Relaxed structures from a DFT study of interstitial H near the interface of amorphous HfO2 on monolayer WS2

They can include metastable forms and reference structures, such as a clean host or a free molecule. Learned potentials proposed many of the starting structures, and made any amorphous part.

A periodic cell (H9Hf46O96S32W16, charge -1), relaxed in r2SCAN+rVV10:
199
Lattice="12.6808 0 0 0 10.9819 0 0 0 19.6542" pbc="T T T"
S 1.107 1.171 1.521
S 4.272 1.168 1.519
S 7.45 1.167 1.508
S 10.621 1.179 1.537
S 2.681 3.909 1.524
S 5.856 3.917 1.498
S 9.046 3.916 1.513
S 12.207 3.914 1.51
S 1.109 6.673 1.504
S 4.261 6.672 1.525
S 7.45 6.675 1.516
S 10.619 6.667 1.496
S 2.697 9.419 1.519
S 5.859 9.402 1.55
S 12.207 9.424 1.498
S 9.003 9.413 1.561
W 2.688 0.26 3.093
W 5.859 0.258 3.089
W 9.029 0.266 3.091
W 12.208 0.255 3.086
W 1.106 3 3.092
W 4.278 3.003 3.078
W 7.446 3.008 3.062
W 10.627 3.019 3.093
W 2.688 5.747 3.076
W 5.862 5.746 3.067
W 9.032 5.754 3.068
W 12.209 5.755 3.065
W 1.108 8.497 3.074
W 4.27 8.496 3.098
W 7.43 8.482 3.113
W 10.627 8.495 3.061
S 7.438 1.188 4.647
S 2.702 3.923 4.646
S 5.866 3.92 4.629
S 9.024 3.931 4.638
S 12.212 3.948 4.642
S 7.446 6.645 4.643
S 1.111 6.665 4.637
S 4.28 6.652 4.638
S 10.618 6.666 4.624
S 9.038 9.391 4.632
S 12.207 9.399 4.626
S 1.1 1.169 4.656
S 4.277 1.177 4.651
S 10.617 1.185 4.655
S 2.683 9.406 4.655
S 5.851 9.413 4.674
H 9.027 10.126 6.716
H 11.292 7.486 7.017
O 2.515 2.074 7.225
H 9.055 3.447 7.178
O 11.978 10.713 7.287
O 12.101 2.616 7.354
O 12.177 7.566 7.393
O 9.221 10.796 7.382
H 6.351 5.489 7.489
Hf 10.773 1.225 7.561
O 1.66 4.825 7.63
O 6.747 6.369 7.618
O 3.697 6.7 7.67
O 5.393 3.946 7.823
O 4.37 9.861 7.849
O 8.986 2.857 7.949
O 1.968 9.846 8.009
Hf 3.16 0.59 8.347
O 5.234 1.162 8.286
Hf 1.091 2.913 8.348
Hf 3.663 4.804 8.307
O 11.08 5.035 8.376
Hf 0.032 9.338 8.441
O 7.623 9.031 8.517
Hf 0.169 5.881 8.593
Hf 6.659 2.653 8.689
Hf 3.318 8.295 8.681
Hf 6.04 10.27 8.885
O 1.355 7.577 9.085
O 7.569 0.734 9.275
O 1.106 1.192 9.337
Hf 7.274 7.104 9.318
O 10.773 8.9 9.449
Hf 9.164 10.104 9.444
O 10.533 0.77 9.466
O 9.184 6.488 9.469
O 3.05 3.259 9.59
O 7.54 4.471 9.594
O 5.36 8.163 9.621
Hf 9.674 4.451 9.652
O 0.665 4.325 9.922
O 3.791 5.617 10.185
O 3.237 0.244 10.35
O 0.511 9.768 10.391
O 12.25 6.609 10.475
O 6.019 2.6 10.554
O 11.2 3.244 10.612
O 3.117 8.348 10.806
O 5.86 10.649 10.815
O 8.509 8.592 10.891
O 8.64 2.713 11.03
Hf 10.286 7.406 11
O 6.571 6.298 11.142
Hf 1.232 0.588 11.226
Hf 0.935 7.999 11.217
O 8.957 0.001 11.348
Hf 10.397 1.618 11.357
O 10.326 5.387 11.417
Hf 4.685 7.041 11.351
Hf 7.188 1.133 11.462
Hf 3.024 4.057 11.461
Hf 6.914 4.229 11.588
Hf 12.28 4.741 11.662
Hf 4.114 10.265 11.898
O 1.613 5.511 11.972
O 1.885 2.366 12.112
O 11.708 8.343 12.175
O 12.122 0.823 12.255
O 4.96 4.341 12.302
O 5.319 8.683 12.516
O 2.151 10.32 12.528
Hf 8.352 9.362 12.81
O 9.372 7.458 13.028
O 4.625 0.701 13.095
O 6.94 2.507 13.064
O 8.265 4.75 13.057
O 1.582 7.971 13.067
O 3.847 6.652 13.194
O 7.221 10.947 13.214
O 9.871 1.748 13.329
O 12.407 3.637 13.376
O 12.269 6.207 13.602
O 10.037 9.899 13.592
O 2.882 4.1 13.694
Hf 1.901 6.155 14.005
Hf 11.152 7.999 14.14
Hf 11.232 0.449 14.224
Hf 1.433 2.661 14.162
O 6.099 6.044 14.228
Hf 8.619 3.102 14.317
Hf 8.134 6.355 14.42
Hf 5.155 7.865 14.389
O 7.288 8.392 14.417
Hf 1.703 9.537 14.424
Hf 5.998 0.968 14.495
Hf 4.726 4.555 14.485
O 12.337 9.665 14.633
O 1.839 0.625 14.709
O 3.671 9.21 14.878
Hf 11.669 4.865 15.137
O 10.058 6.193 15.139
O 4.892 2.589 15.169
O 1.044 4.66 15.318
O 12.554 1.839 15.357
O 10.302 3.37 15.426
O 1.526 7.617 15.398
O 7.858 4.575 15.546
O 3.513 5.897 15.511
O 7.63 1.856 15.569
O 5.86 10.375 15.708
O 10.277 0.663 15.916
O 9.943 8.745 15.907
O 2.373 2.695 16.129
O 12.04 6.774 16.238
O 5.376 7.899 16.412
O 7.945 6.984 16.468
O 5.337 4.6 16.624
Hf 7.255 8.983 16.686
O 1.714 9.763 16.679
Hf 1.37 0.824 16.752
Hf 4.02 9.609 16.888
Hf 11.311 2.24 17.064
Hf 4.33 2.557 17.134
O 11.933 4.261 17.139
Hf 10.198 7.137 17.115
Hf 0.895 7.834 17.233
O 3.417 0.622 17.329
Hf 1.33 4.097 17.294
O 8.244 10.634 17.335
Hf 7.236 5.154 17.367
Hf 10.433 10.201 17.435
O 12.17 0.251 17.491
Hf 7.84 1.673 17.549
Hf 3.882 6.092 17.479
O 3.173 8.02 17.828
O 5.853 1.58 17.91
O 1.677 6.049 17.85
O 0.646 2.355 18.032
O 11.65 8.473 17.96
O 3.328 4.116 18.094
O 9.284 5.555 18.134
O 9.77 1.883 18.204
O 5.766 9.574 18.178
O 7.593 3.531 18.288
O 8.815 8.366 18.264
H 9.659 4.74 18.487
O 5.736 6.22 18.547
H 5.942 10.477 18.496
H 5.918 7.057 18.992
H 8.944 8.883 19.075
H 10.163 10.383 19.296

A periodic cell (H9Hf46O96S32W16, net moment 1 μB), relaxed in r2SCAN+rVV10:
199
Lattice="12.6808 0 0 0 10.9819 0 0 0 19.6542" pbc="T T T"
S 7.61 1.312 1.523
S 9.231 4.04 1.527
S 6.033 4.05 1.534
S 1.298 6.805 1.536
S 7.627 6.814 1.52
S 10.808 6.802 1.518
S 12.418 9.549 1.502
S 1.258 1.301 1.628
S 4.437 1.316 1.562
S 10.803 1.326 1.575
S 2.869 4.046 1.562
S 12.403 4.046 1.555
S 4.434 6.82 1.556
S 2.885 9.566 1.553
S 6.039 9.569 1.554
S 9.218 9.575 1.559
W 12.346 0.327 3.133
W 2.873 0.393 3.141
W 6.035 0.402 3.117
W 9.183 0.427 3.111
W 4.457 3.147 3.122
W 7.635 3.146 3.088
W 10.802 3.167 3.126
W 2.871 5.877 3.115
W 6.044 5.892 3.087
W 9.204 5.873 3.074
W 12.392 5.89 3.095
W 1.293 8.632 3.098
W 4.471 8.648 3.118
W 7.611 8.637 3.092
W 10.852 8.644 3.075
W 1.301 3.166 3.156
S 7.634 6.806 4.638
S 10.784 6.806 4.626
S 9.221 9.524 4.618
S 1.249 1.289 4.682
S 4.458 1.32 4.694
S 7.609 1.334 4.68
S 10.765 1.328 4.69
S 2.901 4.072 4.71
S 6.06 4.072 4.655
S 9.203 4.074 4.669
S 12.384 4.09 4.686
S 1.294 6.804 4.667
S 4.472 6.802 4.662
S 2.876 9.534 4.684
S 12.406 9.498 4.683
S 6.057 9.554 4.689
H 8.971 10.126 6.684
H 11.317 7.456 6.912
H 8.982 3.416 7.154
O 2.489 2.08 7.255
O 11.9 10.694 7.304
O 12.037 2.602 7.375
H 6.273 5.446 7.416
O 12.149 7.535 7.398
O 9.142 10.778 7.377
Hf 10.7 1.217 7.525
O 1.581 4.784 7.636
O 6.681 6.317 7.566
O 3.631 6.639 7.65
O 5.32 3.898 7.803
O 4.303 9.815 7.831
O 8.919 2.845 7.941
O 1.904 9.8 7.994
Hf 3.097 0.549 8.329
O 5.165 1.115 8.276
Hf 3.585 4.744 8.276
Hf 1.027 2.877 8.357
O 11.022 5.004 8.373
Hf 12.651 9.314 8.428
O 7.558 8.985 8.495
Hf 0.107 5.85 8.584
Hf 3.252 8.242 8.648
Hf 6.586 2.615 8.656
Hf 5.974 10.224 8.852
O 1.302 7.53 9.098
O 7.489 0.695 9.266
O 1.042 1.134 9.313
Hf 7.196 7.051 9.262
O 10.436 0.751 9.443
O 9.113 6.45 9.432
O 10.704 8.866 9.441
Hf 9.093 10.074 9.413
O 2.987 3.22 9.607
O 7.466 4.436 9.571
Hf 9.6 4.421 9.616
O 5.293 8.104 9.585
O 0.614 4.278 9.945
O 3.682 5.587 10.168
O 3.168 0.209 10.34
O 0.449 9.721 10.389
O 5.948 2.565 10.529
O 12.189 6.559 10.471
O 11.122 3.213 10.595
O 3.063 8.326 10.79
O 5.784 10.579 10.793
Hf 10.21 7.372 10.946
O 8.436 8.552 10.871
O 8.547 2.681 11.029
O 6.499 6.247 11.104
Hf 1.177 0.55 11.2
Hf 0.891 7.95 11.201
Hf 10.289 1.593 11.312
Hf 4.623 6.992 11.303
O 8.86 10.949 11.331
Hf 7.087 1.085 11.428
Hf 2.92 4.036 11.447
O 10.253 5.359 11.399
Hf 6.837 4.192 11.557
Hf 12.192 4.689 11.647
Hf 4.032 10.195 11.867
O 1.493 5.485 12.003
O 1.784 2.337 12.118
O 11.648 8.274 12.145
O 12.034 0.794 12.193
O 4.873 4.271 12.281
O 5.241 8.616 12.519
O 2.074 10.27 12.516
Hf 8.245 9.319 12.772
O 8.206 4.709 13.036
O 9.285 7.416 13.012
O 4.534 0.64 13.071
O 6.849 2.466 13.061
O 3.764 6.56 13.131
O 1.528 7.919 13.074
O 7.133 10.907 13.2
O 9.82 1.75 13.317
O 12.333 3.642 13.425
O 9.952 9.862 13.515
O 2.781 4.072 13.713
O 12.207 6.201 13.758
Hf 1.802 6.113 14.017
Hf 11.205 0.393 14.102
Hf 11.047 8.002 14.063
Hf 1.335 2.637 14.164
O 6.065 5.979 14.166
Hf 8.514 3.048 14.264
Hf 4.66 4.513 14.442
Hf 8.094 6.314 14.415
Hf 5.019 7.74 14.351
O 7.204 8.335 14.428
Hf 1.611 9.493 14.407
Hf 5.892 0.914 14.463
O 12.259 9.648 14.546
O 1.738 0.587 14.678
O 3.544 9.077 14.874
O 4.792 2.545 15.148
O 10.073 6.248 15.19
Hf 11.63 4.847 15.255
O 12.435 1.761 15.37
O 0.991 4.641 15.404
O 1.244 7.561 15.426
O 10.205 3.365 15.459
O 7.886 4.569 15.513
O 3.493 5.941 15.46
O 7.53 1.815 15.565
O 5.714 10.305 15.672
O 10.182 0.511 15.786
O 9.998 8.729 15.891
O 2.242 2.638 16.131
O 5.261 7.784 16.391
O 5.373 4.596 16.537
O 7.907 6.955 16.512
Hf 7.091 8.888 16.594
Hf 1.291 0.754 16.723
O 1.624 9.733 16.657
O 12.011 6.337 16.764
Hf 10.993 2.107 16.928
Hf 3.934 9.565 16.854
Hf 4.228 2.486 17.102
O 8.106 10.502 17.131
O 3.394 0.547 17.212
Hf 10.21 7.143 17.168
O 12.018 3.79 17.311
Hf 7.264 5.071 17.343
Hf 0.885 7.76 17.312
Hf 1.344 4.08 17.37
Hf 3.927 6.093 17.441
Hf 10.292 10.208 17.376
Hf 7.677 1.516 17.539
O 12.087 0.402 17.552
O 3.075 7.994 17.81
O 1.768 5.971 17.879
O 11.69 8.59 17.859
O 5.759 1.61 17.977
O 3.386 4.102 18.006
O 7.91 3.404 18.079
O 5.675 9.429 18.148
O 9.678 1.229 18.19
O 9.216 5.661 18.247
O 9.068 8.557 18.312
O 1.335 2.184 18.352
O 5.766 6.08 18.538
H 5.865 10.231 18.654
H 9.584 4.938 18.77
H 0.973 1.933 19.215
H 5.948 6.719 19.237
H 8.976 8.5 19.272

A periodic cell (H9Hf46O96S32W16, charge -1), relaxed in r2SCAN+rVV10:
199
Lattice="12.6808 0 0 0 10.9819 0 0 0 19.6542" pbc="T T T"
S 7.507 1.347 1.348
S 1.197 1.337 1.542
S 5.963 4.074 1.539
S 1.204 6.806 1.529
S 4.356 6.842 1.538
S 10.708 6.802 1.523
S 7.548 6.86 1.517
S 2.796 9.58 1.528
S 12.321 9.57 1.532
S 4.366 1.333 1.553
S 10.687 1.309 1.609
S 2.773 4.068 1.555
S 9.125 4.066 1.555
S 12.287 4.059 1.55
S 5.957 9.608 1.56
S 9.144 9.641 1.603
W 2.763 0.413 3.112
W 12.34 0.382 3.117
W 6.046 0.495 3.104
W 8.921 0.555 3.119
W 7.532 3.047 3.09
W 1.194 3.157 3.128
W 4.368 3.17 3.104
W 10.708 3.169 3.132
W 2.791 5.905 3.102
W 5.97 5.943 3.08
W 9.107 5.936 3.093
W 12.292 5.901 3.101
W 1.22 8.64 3.087
W 10.772 8.621 3.092
W 4.36 8.668 3.103
W 7.532 8.67 3.099
S 5.975 4.092 4.634
S 12.335 9.534 4.647
S 9.141 9.601 4.604
S 1.193 1.324 4.691
S 4.378 1.334 4.657
S 10.668 1.302 4.675
S 2.803 4.085 4.678
S 9.089 4.086 4.666
S 12.292 4.092 4.681
S 1.213 6.814 4.661
S 4.386 6.829 4.654
S 10.696 6.812 4.665
S 7.537 6.854 4.654
S 2.789 9.559 4.668
S 5.959 9.603 4.669
S 7.475 1.387 4.85
H 8.978 10.118 6.681
H 11.365 7.47 6.85
H 8.968 3.402 7.144
O 2.525 2.106 7.269
O 11.936 10.722 7.299
O 12.035 2.612 7.392
H 6.306 5.441 7.419
O 12.173 7.556 7.378
O 9.185 10.731 7.402
Hf 10.701 1.22 7.496
O 1.607 4.795 7.637
O 6.718 6.304 7.593
O 3.661 6.628 7.7
O 5.352 3.892 7.838
O 4.334 9.83 7.845
O 8.934 2.856 7.952
O 1.929 9.826 7.997
Hf 3.133 0.575 8.336
O 5.202 1.121 8.305
Hf 1.033 2.889 8.349
Hf 3.61 4.726 8.295
O 11.036 5.031 8.351
Hf 12.67 9.329 8.404
O 7.596 8.969 8.529
Hf 0.127 5.864 8.569
Hf 3.268 8.263 8.638
Hf 6.629 2.611 8.665
Hf 6.016 10.22 8.855
O 1.313 7.551 9.085
O 7.53 0.683 9.288
O 1.069 1.153 9.319
Hf 7.24 7.031 9.285
O 10.452 0.76 9.436
Hf 9.14 10.061 9.426
O 9.157 6.46 9.455
O 10.751 8.861 9.46
O 2.998 3.207 9.627
O 7.507 4.447 9.597
Hf 9.642 4.428 9.604
O 5.332 8.101 9.584
O 0.59 4.287 9.898
O 3.769 5.534 10.202
O 3.197 0.226 10.349
O 0.46 9.752 10.371
O 12.226 6.565 10.483
O 5.999 2.559 10.553
O 11.145 3.213 10.595
O 3.088 8.331 10.758
O 5.821 10.572 10.798
O 8.485 8.54 10.904
O 8.578 2.669 11.04
Hf 10.255 7.367 10.991
O 6.533 6.241 11.143
Hf 1.196 0.556 11.195
Hf 0.892 7.991 11.178
Hf 10.33 1.591 11.319
Hf 4.655 7.012 11.271
Hf 7.136 1.072 11.444
O 10.283 5.351 11.404
O 8.915 10.933 11.361
Hf 3.028 3.987 11.478
Hf 6.909 4.176 11.586
Hf 12.236 4.689 11.638
Hf 4.073 10.222 11.875
O 1.568 5.385 11.98
O 1.83 2.313 12.13
O 12.063 0.786 12.225
O 11.675 8.301 12.18
O 4.959 4.21 12.34
O 5.247 8.615 12.518
O 2.105 10.259 12.496
Hf 8.307 9.308 12.796
O 1.581 7.886 13.014
O 4.586 0.676 13.061
O 6.922 2.439 13.1
O 8.252 4.689 13.1
O 3.808 6.523 13.107
O 9.338 7.407 13.056
O 7.164 10.879 13.215
O 9.841 1.741 13.318
O 12.351 3.604 13.402
O 12.237 6.17 13.617
O 9.977 9.83 13.629
O 2.845 4.02 13.73
Hf 1.87 6.067 13.966
Hf 11.208 0.384 14.143
Hf 11.143 7.959 14.149
Hf 1.364 2.61 14.154
O 6.091 5.967 14.22
Hf 5.025 7.718 14.331
Hf 8.577 3.03 14.359
Hf 8.114 6.314 14.431
O 7.22 8.34 14.425
Hf 1.672 9.461 14.365
Hf 5.951 0.946 14.463
Hf 4.716 4.469 14.464
O 12.33 9.626 14.556
O 1.748 0.559 14.689
O 3.63 9.156 14.841
O 4.814 2.522 15.174
Hf 11.635 4.862 15.151
O 10.032 6.211 15.207
O 1.004 4.615 15.349
O 1.533 7.54 15.338
O 12.461 1.755 15.374
O 10.264 3.353 15.467
O 3.552 5.882 15.458
O 7.887 4.59 15.585
O 7.537 1.843 15.652
O 5.726 10.375 15.708
O 10.143 0.66 15.78
O 10.15 8.788 16.031
O 2.263 2.596 16.135
O 12.051 6.796 16.248
O 5.293 7.825 16.349
O 5.359 4.549 16.622
O 7.966 7.059 16.586
Hf 7.036 8.943 16.561
Hf 1.265 0.719 16.723
O 1.697 9.677 16.662
Hf 3.941 9.567 16.856
Hf 11.233 2.209 17.017
Hf 4.234 2.456 17.125
O 11.875 4.223 17.161
Hf 10.26 7.133 17.196
Hf 1.07 7.708 17.226
O 3.33 0.552 17.316
Hf 1.271 3.994 17.309
O 8.037 10.53 17.29
O 12.047 0.07 17.419
Hf 7.265 5.142 17.395
Hf 10.147 10.392 17.359
Hf 3.909 5.97 17.458
Hf 7.687 1.615 17.658
O 1.751 5.915 17.811
O 3.156 7.919 17.779
O 5.75 1.592 17.99
O 0.497 2.237 17.983
O 3.295 4.002 18.053
O 9.751 1.4 18.158
O 7.79 3.492 18.218
O 5.658 9.405 18.157
O 9.228 5.68 18.267
O 11.984 7.955 18.349
O 9.472 8.643 18.446
O 5.729 6.138 18.532
H 5.871 10.169 18.712
H 9.564 4.984 18.848
H 5.859 6.818 19.206
H 11.896 8.386 19.212
H 9.242 8.633 19.39

A periodic cell (H9Hf46O96S32W16, charge -1), relaxed in r2SCAN+rVV10:
199
Lattice="12.6808 0 0 0 10.9819 0 0 0 19.6542" pbc="T T T"
S 7.588 1.399 1.343
S 1.306 1.384 1.532
S 6.06 4.12 1.537
S 9.227 4.107 1.54
S 12.393 4.103 1.542
S 1.31 6.856 1.521
S 4.456 6.894 1.538
S 7.643 6.901 1.497
S 10.819 6.85 1.484
S 2.904 9.63 1.523
S 12.444 9.612 1.497
S 9.261 9.688 1.548
S 4.465 1.385 1.552
S 10.787 1.357 1.618
S 2.876 4.117 1.558
S 6.054 9.663 1.553
W 12.452 0.414 3.1
W 2.865 0.463 3.108
W 6.14 0.544 3.101
W 9.007 0.593 3.101
W 7.633 3.103 3.084
W 1.294 3.202 3.124
W 4.469 3.218 3.106
W 10.808 3.223 3.127
W 12.393 5.949 3.083
W 2.893 5.955 3.101
W 6.071 5.99 3.074
W 9.213 5.983 3.065
W 1.324 8.691 3.075
W 4.465 8.718 3.1
W 7.646 8.72 3.069
W 10.887 8.67 3.052
S 6.079 4.144 4.631
S 7.65 6.907 4.633
S 10.797 6.867 4.632
S 9.257 9.642 4.569
S 12.434 9.574 4.632
S 10.764 1.336 4.654
S 1.286 1.365 4.681
S 4.477 1.382 4.659
S 2.901 4.133 4.68
S 9.193 4.142 4.655
S 12.391 4.142 4.675
S 1.308 6.864 4.651
S 4.492 6.88 4.652
S 2.89 9.608 4.664
S 6.075 9.646 4.657
S 7.578 1.435 4.837
H 8.99 10.105 6.668
H 11.4 7.426 6.853
H 8.987 3.383 7.156
O 2.487 2.031 7.273
O 11.938 10.675 7.326
O 12.05 2.581 7.402
H 6.3 5.424 7.406
O 12.194 7.506 7.402
O 9.18 10.721 7.391
Hf 10.718 1.188 7.503
O 1.594 4.752 7.65
O 6.689 6.295 7.588
O 3.643 6.618 7.645
O 5.338 3.868 7.807
O 4.317 9.776 7.867
O 8.942 2.832 7.959
O 1.923 9.761 8.03
O 5.173 1.085 8.298
Hf 3.604 4.725 8.261
Hf 3.109 0.511 8.35
Hf 1.043 2.843 8.374
O 11.055 4.971 8.409
Hf 12.667 9.284 8.443
O 7.566 8.956 8.516
Hf 0.131 5.826 8.595
Hf 6.601 2.584 8.652
Hf 3.276 8.198 8.684
Hf 5.991 10.201 8.869
O 1.324 7.493 9.13
O 7.509 0.667 9.273
Hf 7.207 7.026 9.283
O 10.447 0.737 9.44
O 1.05 1.113 9.35
O 9.123 6.415 9.446
Hf 9.115 10.047 9.415
O 10.72 8.835 9.452
O 3.021 3.193 9.596
O 7.475 4.405 9.587
Hf 9.611 4.382 9.629
O 5.299 8.057 9.623
O 0.674 4.258 9.986
O 3.679 5.581 10.15
O 3.171 0.175 10.36
O 0.457 9.689 10.409
O 5.97 2.535 10.537
O 12.184 6.54 10.478
O 11.152 3.186 10.612
O 3.077 8.283 10.836
O 5.799 10.565 10.807
O 8.448 8.525 10.881
O 8.579 2.652 11.034
Hf 10.212 7.342 10.963
O 6.526 6.222 11.132
Hf 1.172 0.51 11.232
Hf 0.894 7.912 11.222
Hf 10.323 1.558 11.325
Hf 4.636 6.926 11.348
O 8.889 10.915 11.343
Hf 7.119 1.063 11.437
Hf 2.885 4.028 11.414
O 10.253 5.326 11.416
Hf 6.845 4.16 11.567
Hf 12.198 4.683 11.658
Hf 4.043 10.152 11.87
O 1.511 5.511 11.997
O 1.786 2.313 12.116
O 11.635 8.268 12.163
O 12.04 0.755 12.262
O 4.864 4.322 12.256
O 5.282 8.587 12.511
O 2.091 10.253 12.543
Hf 8.255 9.293 12.785
O 9.29 7.395 13.026
O 4.527 0.584 13.098
O 6.85 2.438 13.063
O 8.198 4.674 13.064
O 1.513 7.913 13.091
O 3.771 6.579 13.209
O 7.141 10.882 13.208
O 9.795 1.694 13.324
O 12.324 3.603 13.4
O 9.939 9.839 13.583
O 2.782 4.055 13.681
O 12.203 6.176 13.685
Hf 1.81 6.1 14.03
Hf 11.075 7.954 14.088
Hf 11.148 0.376 14.18
Hf 1.349 2.617 14.153
O 6.043 5.976 14.213
Hf 8.528 3.015 14.316
Hf 4.645 4.503 14.44
Hf 8.075 6.289 14.419
Hf 5.065 7.782 14.373
O 7.222 8.327 14.446
Hf 1.628 9.473 14.431
Hf 5.895 0.894 14.467
O 12.258 9.613 14.598
O 1.736 0.568 14.709
O 3.59 9.123 14.89
O 4.785 2.534 15.113
Hf 11.584 4.805 15.18
O 10.015 6.182 15.171
O 12.454 1.779 15.361
O 0.96 4.59 15.352
O 1.391 7.554 15.427
O 10.211 3.287 15.462
O 7.835 4.536 15.535
O 3.449 5.821 15.522
O 7.511 1.792 15.585
O 5.761 10.317 15.733
O 10.182 0.599 15.909
O 9.951 8.706 15.915
O 2.277 2.628 16.129
O 5.286 7.806 16.395
O 12.009 6.563 16.451
O 7.89 6.92 16.517
O 5.32 4.507 16.605
Hf 1.324 0.737 16.75
Hf 7.131 8.888 16.661
O 1.67 9.693 16.688
Hf 3.947 9.539 16.898
Hf 11.288 2.132 17.008
Hf 4.225 2.531 17.081
O 11.842 4.113 17.167
Hf 10.187 7.083 17.156
O 8.153 10.533 17.233
O 3.367 0.561 17.303
Hf 1.251 4.032 17.319
Hf 0.863 7.75 17.293
O 12.096 0.145 17.44
Hf 7.245 5.05 17.366
Hf 10.327 10.116 17.369
Hf 3.849 6.022 17.488
Hf 7.642 1.52 17.563
O 3.098 7.937 17.821
O 5.752 1.622 17.928
O 1.655 5.956 17.885
O 0.551 2.248 18.006
O 11.625 8.478 17.952
O 7.926 3.389 18.1
O 3.264 4.041 18.063
O 5.704 9.369 18.189
O 9.793 1.281 18.343
O 9.189 5.64 18.266
O 8.992 8.495 18.287
O 5.718 6.05 18.531
H 9.544 4.925 18.809
H 5.902 10.042 18.854
H 5.881 6.696 19.231
H 8.9 8.451 19.249
H 9.973 1.428 19.297
